Relaxed crystal structures

Al4C3 (P-3m1), relaxed in r2SCAN:
{"group": "P-3m1", "cell": {"a": 3.328, "c": 8.35}, "sites": [["Al", "2d", "1/3", "2/3", 0.6074], ["Al", "2d", "1/3", "2/3", 0.119], ["C", "1a", 0, 0, 0], ["C", "2d", "1/3", "2/3", 0.3495]]}

ZnAl2C2 (I-42d), relaxed in r2SCAN:
{"group": "I-42d", "cell": {"a": 4.966, "c": 9.45}, "sites": [["Zn", "4a", 0, 0, 0], ["Al", "8c", 0, 0, 0.2747], ["C", "8d", 0.2364, 0.25, 0.125]]}
